Relaxed structures from a DFT study of a regular O atom near the interface of amorphous HfO2 on amorphous InGaZn4O7

They can include metastable forms and reference structures, such as a clean host or a free molecule. Learned potentials proposed many of the starting structures, and made any amorphous part.

A reaction's end (Ga11HHf40In11O157Zn44, charge +1), relaxed in r2SCAN:
264
Lattice="11 0 0 0 11 0 0 0 26.5684" pbc="T T T"
O 4.391 8.604 0.123
O 2.954 6.463 0.642
O 10.944 7.114 0.551
In 1.476 2.514 0.852
O 6.767 8.972 0.92
O 9.713 9.497 0.872
Zn 7.333 7.113 1.118
Zn 0.151 10.788 1.055
O 6.171 5.553 1.314
Zn 5.892 1.797 1.439
Zn 2.86 8.367 1.429
O 1.285 4.479 1.477
O 1.865 9.969 1.458
O 5.164 10.98 1.523
In 7.985 10.517 1.583
O 10.856 1.577 2.022
Zn 4.419 6.016 1.965
Zn 3.32 0.058 2.159
Zn 10.165 7.928 2.179
O 7.796 1.45 2.302
O 2.623 1.86 2.483
Zn 5.532 9.153 2.512
O 5.392 3.249 2.585
O 8.895 4.135 2.676
Zn 6.92 4.372 2.698
Ga 9.296 2.37 2.767
O 8.42 7.264 2.786
O 4.229 7.81 2.862
Zn 1.463 5.185 3.221
O 3.445 5.432 3.61
O 7.041 9.968 3.583
Zn 0.978 1.849 3.72
In 3.728 3.223 3.743
O 0.109 6.524 3.653
O 10.248 9.189 3.913
O 3.99 10.588 4.015
In 9.043 5.717 4.123
Zn 5.787 0.251 4.39
O 1.711 3.536 4.444
Zn 8.2 8.686 4.435
O 9.95 1.892 4.511
O 7.088 4.894 4.624
Ga 3.617 7.068 4.586
O 2.186 8.372 4.577
Zn 10.124 10.956 4.715
Ga 0.398 7.974 4.769
O 5.024 2.076 5.041
O 1.265 0.312 5.098
Ga 2.735 10.049 5.176
Zn 6.363 3.378 5.475
O 8.27 7.212 5.676
O 5.041 7.398 5.708
Zn 1.04 4.7 5.917
O 10.043 4.975 5.87
Zn 9.554 3.079 6.1
Zn 6.525 6.163 6.088
O 8.89 10.43 6.117
O 2.363 6.112 6.259
O 6.003 10.866 6.397
Ga 1.178 1.363 6.648
O 0.086 7.962 6.579
O 7.761 2.443 6.747
Zn 5.364 9.001 6.735
Zn 4.67 1.326 6.779
O 0.447 3.004 6.93
O 5.359 4.527 6.881
O 3.288 9.511 6.895
Ga 7.681 0.527 6.953
In 9.465 6.591 7.329
O 2.849 1.153 7.411
Zn 3.711 5.325 7.431
Zn 10.182 9.587 7.358
Zn 1.989 7.696 7.534
O 0.115 0.302 7.726
O 7.634 5.545 7.989
O 6.349 8.365 8.345
In 6.594 3.675 8.42
O 5.228 2.051 8.517
Ga 2.66 10.485 8.479
Zn 0.623 3.906 8.71
O 10.698 5.607 8.742
O 7.695 0.298 8.772
O 3.506 6.93 8.812
O 9.393 8.421 8.754
O 2.594 4.167 8.855
O 1.48 9.098 8.867
Zn 3.308 2.383 9.208
Zn 4.634 8.393 9.431
Ga 0.237 0.95 9.453
Zn 5.756 0.571 9.621
In 6.736 6.495 9.611
O 4.2 10.285 9.61
O 2.04 0.805 9.845
O 10.661 2.621 9.818
In 7.701 9.377 9.812
O 5.345 4.932 10.051
In 10.928 8.964 10.29
O 7.359 3.138 10.428
In 3.273 5.536 10.378
O 10.112 10.914 10.424
Zn 8.262 1.373 10.481
Ga 10.291 5.948 10.477
O 8.436 6.153 10.88
O 6.056 8.059 10.853
O 6.888 0.025 11.126
O 4.039 2.149 11.059
O 0.539 7.153 11.092
Zn 5.551 3.383 11.36
In 3.351 0.041 11.534
O 8.937 8.9 11.506
Zn 8.417 4.299 11.627
O 10.427 4.576 11.722
Zn 10.736 2.643 11.77
O 3.739 6.954 12.048
O 1.616 9.847 11.957
O 2.325 4.649 12.065
Zn 2.054 7.999 12.188
Zn 9.442 10.634 12.288
O 9.077 1.597 12.368
Zn 2.699 2.727 12.428
Zn 8.316 7.413 12.551
Ga 5.204 8.012 12.572
O 4.724 9.799 12.654
O 0.97 1.865 13.005
Zn 6.432 10.816 12.989
Zn 0.608 5.425 13.072
O 5.076 4.017 13.193
Zn 3.621 5.424 13.392
O 6.551 7.009 13.381
O 3.676 1.007 13.473
O 8.171 4.132 13.546
Zn 1.096 10.777 13.708
O 1.45 7.089 13.778
O 6.595 1.645 13.877
Zn 6.469 5.077 13.946
O 9.53 6.699 13.899
O 10.211 9.933 13.92
Ga 8.329 2.32 13.957
O 7.168 9.542 14.283
Zn 10.804 8.073 14.363
O 2.786 3.148 14.463
O 10.919 4.34 14.614
Zn 4.058 10.24 14.601
Hf 4.808 2.217 14.689
O 4.52 8.103 14.695
H 2.795 4.074 14.811
O 2.227 9.583 14.885
Hf 0.773 2.529 15.013
O 9.618 1.802 15.225
Hf 9.243 5.256 15.313
O 3.078 5.583 15.341
Hf 8.77 10.162 15.426
Hf 2.611 7.601 15.48
Hf 6.484 7.808 15.515
O 1.062 0.686 15.558
O 7.21 5.869 15.596
O 4.798 0.637 15.988
O 5.002 3.703 16.075
O 8.469 8.284 16.139
O 8.127 3.729 16.203
O 0.682 7.83 16.189
O 7.629 0.504 16.426
O 10.301 9.901 16.666
O 1.692 3.247 16.751
Hf 1.364 10.195 16.903
O 5.344 6.587 16.992
O 5.912 9.106 17
O 9.765 5.968 17.105
Hf 3.303 4.555 17.176
O 2.947 8.764 17.195
Hf 8.735 2.085 17.278
Hf 6.573 4.718 17.375
Hf 10.162 7.934 17.535
Hf 5.896 0.072 17.635
O 1.964 0.663 18.081
O 10.209 3.474 18.098
O 2.907 6.226 18.229
Hf 4.499 7.937 18.202
O 10.2 0.983 18.264
O 7.248 2.914 18.358
Hf 0.902 2.261 18.504
O 4.856 4.297 18.503
O 7.657 5.812 18.726
O 0.416 9.299 18.689
O 7.557 0.358 18.917
O 8.771 8.665 18.915
O 4.775 9.908 18.947
O 2.318 3.801 19.134
O 5.114 1.503 19.186
Hf 9.543 5.101 19.182
O 0.184 6.717 19.21
Hf 9.378 10.598 19.569
O 5.636 7.421 19.837
Hf 4.194 3.238 20.094
Hf 1.798 5.662 20.055
Hf 7.215 2.014 20.333
Hf 7.665 7.7 20.301
O 8.636 3.654 20.426
O 0.647 2.007 20.516
Hf 1.13 8.837 20.457
Hf 4.383 10.997 20.542
O 2.753 7.547 20.563
O 2.421 10.353 20.585
O 10.945 4.657 20.739
O 8.995 1.137 20.823
O 8.967 6.4 20.935
O 5.891 3.432 21.108
O 10.883 10.377 21.06
O 3.354 1.688 21.184
O 3.513 4.956 21.173
O 8.352 9.527 21.27
O 6.188 0.514 21.404
Hf 10.027 2.749 21.571
Hf 4.688 7.392 21.678
Hf 1.597 0.76 21.868
O 4.714 9.456 21.873
O 10.95 7.983 22.055
O 6.709 7.992 22.163
O 1.389 5.939 22.3
Hf 10.196 5.895 22.476
O 5.721 5.886 22.621
O 7.818 2.524 22.669
Hf 6.591 10.043 22.722
O 1.698 3.207 22.931
Hf 9.891 9.877 22.857
O 10.834 1.152 22.956
Hf 6.529 4.077 22.983
O 1.625 9.705 22.991
Hf 2.91 4.647 23.128
O 10.281 3.946 23.211
O 8.255 5.49 23.44
O 3.553 7.308 23.353
Hf 1.516 7.692 23.484
O 4.601 3.484 23.626
O 8.283 10.893 23.552
O 2.38 0.977 23.792
O 8.83 8.275 23.782
Hf 7.103 7.084 24.103
O 5.718 0.594 24.219
Hf 0.513 2.464 24.51
O 10.93 6.713 24.477
O 6.047 8.894 24.501
Hf 7.742 1.508 24.654
O 10.78 9.674 24.74
O 2.427 5.687 24.83
Hf 4.063 1.885 24.861
Zn 9.124 4.146 24.911
O 7.174 3.58 24.976
Hf 1.843 10.425 25.014
O 9.53 2.094 25.115
O 5.591 6.104 25.24
O 2.133 8.405 25.296
Hf 3.904 7.153 25.462
O 2.385 2.922 25.576
O 10.969 4.108 25.744
Hf 9.838 8.104 25.651
O 3.662 0.028 25.777
O 8.174 7.01 25.914
O 0.814 0.882 26.049
Hf 5.553 10.179 26.069
O 7.28 0.38 26.309
Zn 5.905 4.402 26.276
O 5.107 2.603 26.383
Hf 1.085 5.642 26.408

A reaction's end (Ga11HHf40In11O157Zn44, charge +1), relaxed in r2SCAN:
264
Lattice="11 0 0 0 11 0 0 0 26.5684" pbc="T T T"
O 4.391 8.647 0.151
O 10.964 7.133 0.548
O 2.969 6.489 0.654
In 1.478 2.517 0.866
O 6.786 8.983 0.904
O 9.724 9.508 0.868
Zn 7.346 7.119 1.11
Zn 0.167 10.793 1.05
O 6.185 5.559 1.317
Zn 5.902 1.814 1.439
O 1.302 4.486 1.482
Zn 2.863 8.376 1.454
O 1.868 9.976 1.492
O 5.177 10.996 1.534
In 7.997 10.526 1.582
O 10.859 1.576 2.024
Zn 4.427 6.002 1.964
Zn 3.333 0.06 2.173
Zn 10.173 7.927 2.179
O 7.793 1.451 2.316
O 2.627 1.857 2.493
Zn 5.55 9.143 2.491
O 5.383 3.262 2.583
O 8.9 4.125 2.67
Zn 6.925 4.367 2.693
Ga 9.3 2.361 2.774
O 8.428 7.255 2.781
O 4.256 7.801 2.863
Zn 1.466 5.169 3.239
O 3.448 5.424 3.616
O 7.056 9.954 3.575
Zn 0.982 1.83 3.727
O 0.106 6.498 3.655
In 3.729 3.215 3.754
O 10.262 9.162 3.913
O 3.992 10.555 4.019
In 9.044 5.699 4.117
Zn 5.79 0.223 4.379
Zn 8.205 8.664 4.431
O 9.952 1.862 4.511
O 1.712 3.519 4.452
O 7.091 4.864 4.625
Ga 3.646 7.061 4.569
O 2.194 8.331 4.574
Zn 10.133 10.926 4.716
Ga 0.404 7.94 4.773
O 5.022 2.04 5.033
O 1.272 0.284 5.091
Ga 2.733 10.012 5.174
Zn 6.362 3.342 5.462
O 8.267 7.185 5.667
O 5.045 7.366 5.716
Zn 1.028 4.657 5.937
O 10.035 4.934 5.862
Zn 9.546 3.041 6.099
Zn 6.521 6.122 6.089
O 8.901 10.392 6.117
O 2.34 6.054 6.31
O 6.003 10.825 6.385
O 0.08 7.917 6.578
Ga 1.182 1.317 6.651
O 7.755 2.399 6.736
Zn 5.359 8.971 6.74
Zn 4.66 1.277 6.766
Ga 7.679 0.484 6.943
O 0.432 2.948 6.931
O 5.345 4.479 6.873
O 3.282 9.477 6.892
In 9.459 6.544 7.312
O 2.847 1.115 7.429
Zn 10.166 9.526 7.368
Zn 3.694 5.253 7.463
Zn 1.962 7.602 7.569
O 0.172 0.198 7.723
O 7.628 5.493 7.968
O 6.346 8.319 8.343
In 6.582 3.615 8.4
O 5.231 1.983 8.504
Ga 2.642 10.414 8.476
Zn 0.622 3.841 8.724
O 10.7 5.556 8.72
O 7.713 0.236 8.756
O 9.405 8.344 8.769
O 2.588 4.097 8.881
O 3.505 6.851 8.854
O 1.498 8.997 8.907
Zn 3.31 2.311 9.203
Ga 0.238 0.858 9.447
Zn 4.618 8.335 9.425
Zn 5.74 0.504 9.614
In 6.705 6.428 9.58
O 4.191 10.221 9.597
O 10.644 2.524 9.776
In 7.704 9.308 9.8
O 2.034 0.712 9.866
O 5.334 4.855 10.029
In 10.947 8.88 10.337
Zn 8.249 1.314 10.434
O 7.347 3.074 10.392
In 3.283 5.46 10.428
Ga 10.217 5.894 10.429
O 10.123 10.818 10.417
O 6.022 7.954 10.843
O 8.385 6.103 10.879
O 4.054 2.062 11.047
O 6.883 10.945 11.096
O 0.477 7.041 11.166
Zn 5.561 3.309 11.346
O 8.912 8.829 11.509
In 3.322 10.935 11.536
Zn 8.343 4.239 11.624
O 10.331 4.456 11.615
Zn 10.717 2.535 11.734
O 2.243 4.568 12.042
O 1.602 9.704 11.999
O 3.706 6.824 12.159
Zn 2.074 7.871 12.212
O 9.046 1.54 12.309
Zn 9.401 10.574 12.266
Zn 2.699 2.637 12.358
Ga 5.173 7.918 12.543
Zn 8.28 7.357 12.562
O 4.708 9.699 12.6
O 0.99 1.788 12.945
Zn 0.446 5.318 12.919
Zn 6.38 10.758 12.952
O 5.156 3.987 13.148
O 6.518 7.021 13.447
O 3.688 0.898 13.477
Zn 3.529 5.089 13.546
O 8.162 4.088 13.554
Zn 1.052 10.81 13.717
O 6.524 1.597 13.795
O 1.316 6.932 13.808
Ga 8.259 2.258 13.883
O 9.526 6.64 13.891
O 10.226 9.914 13.887
Zn 6.475 5.072 13.996
O 2.927 3.202 14.345
O 7.184 9.582 14.295
H 1.739 6.28 14.441
Zn 10.698 8.075 14.455
O 10.91 4.267 14.591
Zn 4.082 10.264 14.606
Hf 4.782 2.226 14.667
O 4.53 8.267 14.821
Hf 1.113 2.686 14.943
O 2.188 9.658 14.96
O 9.341 1.524 15.188
O 2.979 5.794 15.342
Hf 9.267 5.242 15.363
Hf 8.765 10.318 15.38
O 1.019 0.842 15.563
O 7.256 5.898 15.63
Hf 6.52 7.86 15.557
Hf 2.708 7.82 15.717
O 4.762 0.707 16.042
O 5.047 3.808 15.991
O 8.505 8.342 16.122
O 8.169 3.73 16.202
O 0.699 7.877 16.193
O 7.534 0.463 16.518
O 10.295 9.975 16.609
O 1.789 3.348 16.761
Hf 1.318 10.37 16.932
O 5.314 6.619 16.985
Hf 3.348 4.659 17.075
O 9.824 6.037 17.13
O 5.92 9.112 17.071
Hf 8.71 2.057 17.241
Hf 6.58 4.71 17.365
O 2.945 8.926 17.359
Hf 10.14 8.042 17.51
Hf 5.866 0.1 17.679
O 1.973 0.804 18.091
O 10.209 3.53 18.055
O 2.931 6.315 18.173
O 10.198 1.041 18.255
O 7.226 2.904 18.329
Hf 4.537 7.957 18.287
Hf 0.894 2.386 18.515
O 4.846 4.309 18.46
O 7.659 5.797 18.693
O 0.34 9.468 18.677
O 8.766 8.714 18.915
O 7.552 0.377 18.971
O 4.829 9.909 19.039
O 5.104 1.526 19.213
O 2.311 3.884 19.158
Hf 9.519 5.121 19.176
O 0.31 6.939 19.305
Hf 9.4 10.646 19.572
O 5.688 7.421 19.868
Hf 4.185 3.278 20.074
Hf 1.839 5.732 20.054
Hf 7.212 2.028 20.331
Hf 7.691 7.781 20.343
O 8.645 3.673 20.382
Hf 1.103 8.821 20.392
O 0.639 2.056 20.515
O 2.826 7.615 20.526
Hf 4.372 0.03 20.581
O 2.416 10.367 20.558
O 10.953 4.728 20.703
O 9.005 1.166 20.839
O 8.983 6.444 20.906
O 5.892 3.469 21.091
O 10.903 10.396 21.067
O 3.332 1.733 21.18
O 3.558 5.03 21.159
O 8.376 9.566 21.286
O 6.185 0.559 21.438
Hf 10.018 2.78 21.576
Hf 4.7 7.445 21.699
Hf 1.589 0.764 21.841
O 4.706 9.501 21.926
O 10.951 8.037 22.061
O 6.716 8.048 22.188
O 1.414 6.01 22.274
Hf 10.224 5.939 22.452
O 5.731 5.931 22.648
O 7.849 2.576 22.653
Hf 6.58 10.1 22.768
O 10.848 1.202 22.946
Hf 9.892 9.919 22.86
O 1.742 3.316 22.978
Hf 6.545 4.115 22.962
O 1.661 9.754 22.998
Hf 2.969 4.74 23.126
O 10.304 3.996 23.191
O 8.274 5.542 23.409
O 3.55 7.312 23.355
Hf 1.518 7.75 23.485
O 4.628 3.526 23.628
O 8.291 10.945 23.562
O 2.37 1.037 23.781
O 8.822 8.332 23.805
Hf 7.112 7.114 24.113
O 5.731 0.615 24.224
Hf 0.552 2.51 24.499
O 10.941 6.75 24.461
O 6.032 8.915 24.524
Hf 7.757 1.556 24.671
O 10.804 9.691 24.731
Hf 4.065 1.932 24.857
Zn 9.148 4.195 24.89
O 2.447 5.718 24.851
O 7.197 3.632 24.957
Hf 1.857 10.469 25.003
O 9.549 2.138 25.098
O 5.598 6.148 25.261
O 2.157 8.45 25.293
Hf 3.912 7.199 25.478
O 2.408 2.939 25.612
Hf 9.851 8.127 25.65
O 10.988 4.141 25.733
O 3.671 0.069 25.77
O 8.2 7.007 25.912
O 0.818 0.906 26.048
Hf 5.558 10.214 26.081
O 7.294 0.413 26.315
Zn 5.924 4.432 26.264
O 5.149 2.621 26.367
Hf 1.106 5.656 26.42

A reaction's end (Ga11HHf40In11O157Zn44, charge +1), relaxed in HSE06:
264
Lattice="11 0 0 0 11 0 0 0 26.5684" pbc="T T T"
O 4.397 8.613 0.125
O 10.948 7.114 0.545
O 2.951 6.48 0.653
In 1.481 2.513 0.85
O 6.78 8.968 0.909
O 9.721 9.497 0.88
Zn 7.343 7.1 1.103
Zn 0.163 10.79 1.054
O 6.169 5.546 1.311
Zn 5.905 1.792 1.424
Zn 2.864 8.375 1.422
O 1.296 4.473 1.468
O 1.872 9.973 1.477
O 5.164 10.978 1.512
In 7.992 10.508 1.564
O 10.873 1.584 2.019
Zn 4.421 6.024 1.963
Zn 3.325 0.07 2.17
Zn 10.174 7.918 2.18
O 7.822 1.43 2.281
O 2.629 1.872 2.477
Zn 5.544 9.159 2.489
O 5.399 3.231 2.587
O 8.896 4.117 2.682
Zn 6.918 4.368 2.695
Ga 9.306 2.357 2.756
O 8.434 7.234 2.781
O 4.242 7.819 2.858
Zn 1.481 5.176 3.213
O 3.46 5.435 3.619
O 7.054 9.956 3.572
Zn 0.988 1.852 3.721
In 3.739 3.217 3.733
O 0.116 6.502 3.665
O 10.261 9.166 3.925
O 3.987 10.577 4.023
In 9.05 5.692 4.119
Zn 5.786 0.225 4.395
O 1.734 3.534 4.439
Zn 8.21 8.643 4.389
O 9.959 1.877 4.495
O 7.095 4.878 4.618
Ga 3.647 7.082 4.562
O 2.193 8.348 4.601
Zn 10.131 10.94 4.718
Ga 0.404 7.946 4.778
O 5.018 2.078 5.039
O 1.279 0.307 5.1
Ga 2.734 10.033 5.179
Zn 6.364 3.37 5.486
O 8.275 7.189 5.667
O 5.046 7.398 5.704
Zn 1.037 4.673 5.918
O 10.038 4.953 5.862
Zn 9.562 3.054 6.088
Zn 6.523 6.15 6.067
O 8.915 10.452 6.137
O 2.343 6.075 6.308
O 6.015 10.858 6.392
O 0.073 7.935 6.58
Ga 1.193 1.338 6.657
O 7.765 2.433 6.748
Zn 4.671 1.315 6.77
Zn 5.362 8.994 6.752
O 0.448 2.97 6.926
O 5.371 4.527 6.89
O 3.293 9.514 6.897
Ga 7.684 0.525 6.953
In 9.461 6.561 7.313
O 2.859 1.137 7.423
Zn 10.173 9.563 7.36
Zn 3.704 5.292 7.457
Zn 1.975 7.642 7.558
O 0.181 0.243 7.741
O 7.641 5.532 8.006
In 6.591 3.669 8.416
O 6.347 8.356 8.371
O 5.251 2.035 8.504
Ga 2.652 10.455 8.481
Zn 0.639 3.883 8.711
O 10.686 5.579 8.73
O 7.705 0.27 8.764
O 9.395 8.389 8.757
O 2.609 4.136 8.872
O 3.511 6.896 8.856
O 1.501 9.046 8.89
Zn 3.327 2.352 9.201
Ga 0.26 0.913 9.459
Zn 4.627 8.371 9.455
Zn 5.744 0.538 9.603
In 6.725 6.471 9.607
O 4.194 10.261 9.61
O 10.689 2.582 9.807
In 7.705 9.35 9.798
O 2.056 0.769 9.855
O 5.351 4.905 10.04
In 10.931 8.925 10.282
Zn 8.241 1.362 10.437
O 7.361 3.131 10.408
In 3.301 5.501 10.404
Ga 10.252 5.92 10.448
O 10.14 10.861 10.404
O 8.413 6.128 10.88
O 6.028 7.988 10.864
O 4.069 2.107 11.047
O 0.476 7.121 11.124
O 6.891 10.984 11.095
Zn 5.565 3.357 11.357
O 8.915 8.874 11.49
In 3.34 10.992 11.536
Zn 8.402 4.276 11.632
O 10.394 4.553 11.703
Zn 10.74 2.629 11.759
O 2.262 4.612 12.001
O 1.623 9.808 11.964
O 3.715 6.863 12.132
Zn 2.058 7.953 12.169
Zn 9.417 10.619 12.238
O 9.061 1.597 12.295
Zn 2.708 2.685 12.362
Zn 8.31 7.386 12.539
Ga 5.169 7.952 12.571
O 4.702 9.743 12.63
Zn 6.373 10.803 12.944
O 0.994 1.852 12.975
Zn 0.493 5.522 13.02
O 5.168 4.048 13.18
O 6.556 7.048 13.426
O 3.701 0.974 13.463
Zn 3.513 5.149 13.458
O 8.206 4.113 13.57
Zn 1.035 10.883 13.68
O 6.518 1.646 13.787
O 1.408 7.144 13.801
Ga 8.253 2.28 13.861
O 9.566 6.654 13.876
O 10.202 9.982 13.881
Zn 6.526 5.113 13.978
O 2.935 3.267 14.337
Zn 10.731 8.132 14.346
O 7.143 9.607 14.303
Zn 4.098 10.322 14.603
Hf 4.78 2.28 14.675
O 0.029 4.371 14.692
O 4.505 8.157 14.728
O 2.203 9.779 14.905
Hf 1.142 2.702 14.97
O 9.303 1.549 15.179
H 1.921 5.391 15.325
Hf 9.289 5.271 15.37
Hf 2.585 7.858 15.421
Hf 8.739 10.343 15.375
O 2.832 5.698 15.47
Hf 6.518 7.865 15.52
O 0.967 0.874 15.599
O 7.27 5.917 15.637
O 4.773 0.712 16.011
O 5.036 3.791 16.073
O 8.486 8.356 16.092
O 8.194 3.774 16.23
O 0.644 7.994 16.16
O 7.532 0.475 16.541
O 10.228 10.028 16.639
O 1.849 3.32 16.792
Hf 1.281 10.322 16.898
O 5.271 6.526 16.973
O 5.873 9.087 17.009
O 9.833 6.053 17.135
Hf 8.732 2.073 17.225
O 2.894 8.795 17.213
Hf 3.403 4.601 17.294
Hf 6.598 4.703 17.377
Hf 10.093 8.06 17.477
Hf 5.847 0.081 17.672
O 10.25 3.531 18.037
O 1.941 0.73 18.087
Hf 4.476 7.92 18.196
O 10.158 1.053 18.299
O 7.238 2.858 18.317
O 2.98 6.248 18.372
Hf 0.895 2.327 18.518
O 4.921 4.253 18.569
O 7.67 5.799 18.714
O 0.308 9.424 18.655
O 8.736 8.669 18.91
O 7.499 0.294 18.998
O 4.74 9.88 18.961
O 5.085 1.483 19.215
O 2.361 3.82 19.171
Hf 9.538 5.096 19.194
O 0.323 6.894 19.35
Hf 9.363 10.605 19.572
O 5.635 7.428 19.835
Hf 1.832 5.688 20.13
Hf 4.191 3.209 20.155
Hf 7.207 1.976 20.319
Hf 7.662 7.709 20.316
O 8.655 3.623 20.36
Hf 1.06 8.767 20.381
O 0.642 2.012 20.516
O 2.392 10.309 20.561
Hf 4.35 10.955 20.557
O 10.949 4.678 20.711
O 2.74 7.567 20.672
O 8.985 1.12 20.841
O 8.977 6.399 20.918
O 5.908 3.401 21.124
O 10.876 10.343 21.059
O 3.336 1.649 21.204
O 3.551 4.966 21.21
O 8.361 9.511 21.276
O 6.158 0.509 21.422
Hf 10.011 2.733 21.576
Hf 4.694 7.387 21.685
Hf 1.575 0.705 21.847
O 4.704 9.444 21.901
O 10.953 7.984 22.065
O 6.707 8 22.167
O 1.393 5.929 22.323
Hf 10.209 5.902 22.476
O 5.755 5.886 22.631
O 7.862 2.538 22.661
Hf 6.58 10.053 22.736
O 10.839 1.164 22.936
Hf 9.884 9.858 22.854
O 1.734 3.254 22.973
Hf 6.551 4.073 22.981
O 1.625 9.725 23.007
O 10.298 3.953 23.185
Hf 2.95 4.677 23.166
O 8.276 5.495 23.434
O 3.566 7.258 23.365
Hf 1.54 7.709 23.458
O 4.624 3.486 23.631
O 8.283 10.885 23.551
O 2.353 0.991 23.786
O 8.837 8.269 23.783
Hf 7.109 7.082 24.101
O 5.736 0.587 24.219
Hf 0.546 2.463 24.495
O 10.957 6.728 24.468
O 6.053 8.889 24.503
Hf 7.762 1.504 24.651
O 10.781 9.673 24.741
Hf 4.062 1.883 24.852
Zn 9.147 4.134 24.892
O 2.452 5.68 24.871
O 7.189 3.575 24.962
Hf 1.843 10.431 25.005
O 9.547 2.098 25.098
O 5.596 6.113 25.245
O 2.155 8.412 25.271
Hf 3.908 7.158 25.473
O 2.406 2.904 25.595
Hf 9.852 8.1 25.644
O 3.672 0.024 25.745
O 10.994 4.105 25.729
O 8.191 7.004 25.906
O 0.823 0.885 26.049
Hf 5.562 10.181 26.066
O 7.291 0.378 26.302
Zn 5.91 4.399 26.259
O 5.124 2.594 26.363
Hf 1.09 5.639 26.409
